Relaxed structures from a DFT study of one Ru atom on free-standing monolayer 1H-WSe2 with a vacancy of one W and all its six Se neighbours

They can include metastable forms and reference structures, such as a clean host or a free molecule. Learned potentials proposed many of the starting structures, and made any amorphous part.

A slab (RuSe48W26, net moment 2 μB), relaxed in r2SCAN+rVV10:
75
Lattice="14.8463 8.5715 0 -14.8463 8.5715 0 0 0 17" pbc="T T F"
Se -1.579 4.673 6.84
Se 1.593 4.717 6.788
Se -9.947 7.559 6.788
Se 9.988 7.59 6.839
Se -3.258 13.393 6.839
Se 3.271 13.41 6.842
Se -2.921 1.685 6.924
Se -4.86 4.666 6.873
Se 4.894 4.666 6.872
Se -6.587 7.585 6.862
Se -3.266 7.605 6.864
Se 3.295 7.613 6.862
Se 6.617 7.586 6.868
Se 0.007 7.651 6.857
Se -11.845 10.284 6.931
Se -8.341 10.444 6.872
Se 8.373 10.436 6.881
Se -4.95 10.476 6.867
Se 4.972 10.481 6.864
Se -1.605 10.57 6.879
Se 1.63 10.568 6.872
Se -6.615 13.301 6.871
Se 6.647 13.291 6.858
Se 0.017 13.731 6.923
W -4.757 2.748 8.52
W -1.284 2.863 8.527
W 1.366 2.931 8.517
W -6.54 5.662 8.516
W -3.235 5.665 8.517
W 0.012 5.705 8.511
W 3.255 5.665 8.507
W 6.563 5.667 8.525
W -11.608 8.26 8.515
W 11.678 8.26 8.526
W -8.295 8.524 8.507
W 8.309 8.525 8.524
W -4.932 8.556 8.52
W -1.632 8.616 8.519
W 1.654 8.615 8.515
W 4.963 8.562 8.52
W -10.059 11.316 8.505
W -6.639 11.389 8.525
W 6.665 11.389 8.519
W -3.29 11.47 8.524
W 3.307 11.477 8.517
W 0.018 11.611 8.52
W -4.928 14.275 8.524
W 4.963 14.268 8.511
W -1.831 14.522 8.526
W 1.846 14.57 8.527
Ru -14.004 9.034 8.996
Se 11.941 10.237 10.126
Se 0.006 13.753 10.126
Se -4.861 4.669 10.166
Se -1.572 4.679 10.194
Se 1.605 4.721 10.212
Se 4.871 4.662 10.16
Se -9.939 7.569 10.211
Se -6.595 7.587 10.165
Se -3.265 7.603 10.174
Se 0.01 7.646 10.171
Se 3.293 7.606 10.166
Se 6.612 7.588 10.18
Se 9.987 7.586 10.209
Se -12.034 10.175 10.195
Se -8.357 10.426 10.159
Se 8.373 10.438 10.166
Se -4.95 10.471 10.18
Se 4.971 10.482 10.174
Se -1.603 10.568 10.167
Se 1.633 10.565 10.165
Se -6.616 13.301 10.18
Se 6.644 13.295 10.171
Se -3.263 13.393 10.208
Se 3.279 13.412 10.192

A slab (RuSe48W26, net moment 2 μB), relaxed in r2SCAN+rVV10:
75
Lattice="14.8463 8.5715 0 -14.8463 8.5715 0 0 0 17" pbc="T T F"
Se -1.618 4.601 6.847
Se 1.614 4.601 6.847
Se -4.91 4.71 6.846
Se 4.906 4.71 6.846
Se 8.241 4.757 6.839
Se -9.971 7.62 6.827
Se -6.596 7.606 6.841
Se -3.272 7.595 6.844
Se 3.269 7.595 6.844
Se 6.592 7.606 6.842
Se 9.968 7.62 6.827
Se -11.695 10.299 6.843
Se 11.692 10.299 6.843
Se -8.283 10.462 6.848
Se -4.931 10.485 6.842
Se 4.927 10.485 6.842
Se 8.279 10.462 6.848
Se 6.602 13.329 6.839
Se -3.26 13.417 6.826
Se 3.257 13.417 6.825
Se -0.002 7.576 6.852
Se -1.608 10.55 6.858
Se 1.604 10.55 6.858
Se -0.002 13.756 6.901
Ru -0.002 0.799 8.501
W -1.548 2.649 8.501
W 1.544 2.649 8.501
W -0.002 5.616 8.5
W -9.911 5.732 8.5
W -6.579 5.69 8.5
W -3.264 5.659 8.5
W 3.26 5.659 8.5
W 6.575 5.69 8.5
W 9.907 5.732 8.5
W -11.673 8.351 8.5
W 11.67 8.351 8.5
W -8.27 8.554 8.5
W -4.934 8.563 8.5
W -1.635 8.585 8.5
W 1.632 8.585 8.5
W 4.93 8.563 8.5
W 8.266 8.554 8.5
W -9.97 11.364 8.5
W -6.606 11.42 8.5
W 6.602 11.42 8.5
W 9.967 11.364 8.5
W -3.279 11.477 8.5
W 3.275 11.477 8.5
W -0.002 11.609 8.5
W -1.833 14.566 8.5
W 1.829 14.565 8.5
Se -0.002 7.576 10.148
Se -1.608 10.55 10.142
Se 1.604 10.55 10.142
Se -0.002 13.757 10.099
Se -1.618 4.602 10.154
Se 1.614 4.601 10.154
Se -4.91 4.71 10.154
Se 4.906 4.71 10.154
Se 8.24 4.757 10.161
Se -9.971 7.62 10.173
Se -6.596 7.606 10.159
Se -3.272 7.595 10.156
Se 3.269 7.595 10.156
Se 6.592 7.606 10.159
Se 9.968 7.62 10.173
Se -11.695 10.299 10.158
Se 11.692 10.299 10.158
Se -8.283 10.462 10.152
Se -4.931 10.485 10.158
Se 4.927 10.485 10.157
Se 8.279 10.462 10.152
Se 6.602 13.329 10.161
Se -3.261 13.417 10.175
Se 3.257 13.417 10.174

A slab (RuSe48W26, net moment 2 μB), relaxed in r2SCAN+rVV10:
75
Lattice="14.8463 8.5715 0 -14.8463 8.5715 0 0 0 17" pbc="T T F"
Se 3.082 1.86 6.842
Se -1.588 4.68 6.825
Se 1.624 4.693 6.827
Se 4.93 4.734 6.848
Se -6.624 7.601 6.844
Se -3.292 7.592 6.842
Se 0.009 7.621 6.839
Se 3.3 7.623 6.841
Se 6.626 7.626 6.842
Se 10 7.607 6.826
Se -10.044 7.664 6.846
Se -8.304 10.462 6.846
Se -4.953 10.473 6.841
Se -1.636 10.506 6.848
Se 1.635 10.531 6.846
Se 4.952 10.507 6.843
Se -6.596 13.325 6.839
Se -3.253 13.389 6.827
Se 3.187 13.437 6.846
Se -0.07 13.542 6.842
Se -2.924 1.688 6.901
Se -4.897 4.682 6.858
Se -8.275 4.778 6.852
Se 8.343 10.471 6.858
W -4.783 2.762 8.5
W 4.866 2.822 8.5
W -1.308 2.869 8.5
W 1.406 2.854 8.5
W -6.585 5.688 8.5
W -3.259 5.665 8.5
W 0.02 5.69 8.5
W 3.284 5.7 8.5
W 6.598 5.708 8.5
W -9.973 5.757 8.5
W 11.709 8.269 8.5
W -11.77 8.579 8.5
W -8.305 8.561 8.5
W -4.955 8.555 8.5
W -1.644 8.575 8.5
W 1.649 8.596 8.5
W 4.96 8.585 8.5
W 8.311 8.561 8.5
W -6.621 11.416 8.5
W -3.294 11.449 8.5
W 6.628 11.43 8.5
W -0.011 11.516 8.5
W 3.28 11.482 8.5
W -4.918 14.281 8.5
W -1.768 14.498 8.5
W 1.531 14.472 8.5
Ru 0.702 16.736 8.5
Se -2.924 1.688 10.099
Se -4.897 4.682 10.142
Se -8.275 4.778 10.148
Se 8.343 10.471 10.142
Se 3.082 1.86 10.157
Se -1.588 4.68 10.175
Se 1.624 4.693 10.173
Se 4.93 4.734 10.152
Se -6.624 7.601 10.156
Se -3.292 7.592 10.157
Se 0.009 7.621 10.161
Se 3.3 7.624 10.159
Se 6.626 7.626 10.157
Se 10 7.607 10.174
Se -10.044 7.664 10.154
Se -8.304 10.462 10.154
Se -4.953 10.473 10.158
Se -1.636 10.506 10.152
Se 1.635 10.531 10.154
Se 4.952 10.507 10.156
Se -6.596 13.325 10.161
Se -3.253 13.389 10.173
Se 3.187 13.437 10.154
Se -0.07 13.542 10.158

A slab (RuSe48W26), relaxed in r2SCAN+rVV10:
75
Lattice="14.8463 8.5715 0 -14.8463 8.5715 0 0 0 17" pbc="T T F"
Se -2.8 1.617 6.8
Se -8.214 4.743 6.817
Se -4.856 4.676 6.842
Se -1.593 4.731 6.793
Se 1.583 4.689 6.812
Se 4.875 4.688 6.836
Se -9.969 7.604 6.786
Se -6.598 7.604 6.822
Se -3.28 7.62 6.838
Se 3.277 7.616 6.829
Se 6.607 7.602 6.838
Se 9.952 7.586 6.793
Se 0.002 7.658 6.833
Se 8.369 10.44 6.842
Se -8.355 10.456 6.835
Se -4.957 10.498 6.83
Se 4.962 10.484 6.822
Se -1.622 10.578 6.836
Se 1.614 10.58 6.835
Se -6.631 13.313 6.833
Se -3.269 13.428 6.812
Se 3.277 13.403 6.786
Se -11.917 10.258 6.871
Se 0.005 13.765 6.871
Ru -0.821 0.475 7.986
W -4.778 2.759 8.497
W 4.773 2.765 8.476
W -1.358 2.936 8.486
W 1.299 2.865 8.472
W -9.903 5.718 8.47
W -6.55 5.682 8.475
W -3.242 5.679 8.496
W 0 5.716 8.492
W 3.246 5.677 8.487
W 6.552 5.679 8.488
W 9.896 5.714 8.492
W -11.665 8.271 8.465
W 11.624 8.28 8.486
W -8.297 8.541 8.475
W 8.307 8.54 8.496
W -4.95 8.577 8.484
W -1.641 8.63 8.488
W 1.644 8.63 8.483
W 4.943 8.571 8.484
W -6.651 11.405 8.483
W 6.651 11.404 8.475
W -3.293 11.493 8.487
W 3.302 11.487 8.475
W -0.008 11.628 8.476
W 1.851 14.539 8.465
W -1.832 14.586 8.472
Se -2.991 1.727 10.073
Se -8.22 4.746 10.126
Se -4.883 4.681 10.13
Se 4.872 4.68 10.13
Se -6.607 7.601 10.133
Se -3.283 7.628 10.142
Se 3.277 7.619 10.14
Se 6.599 7.601 10.142
Se 0.006 7.664 10.146
Se -11.907 10.266 10.074
Se -8.362 10.45 10.12
Se -4.96 10.496 10.14
Se 4.96 10.494 10.133
Se 8.351 10.46 10.13
Se -1.617 10.585 10.13
Se 1.616 10.589 10.12
Se -6.634 13.307 10.146
Se 0.002 13.751 10.074
Se -1.581 4.728 10.214
Se 1.59 4.678 10.161
Se -9.982 7.6 10.16
Se 9.961 7.578 10.214
Se -3.257 13.428 10.161
Se 3.274 13.417 10.16
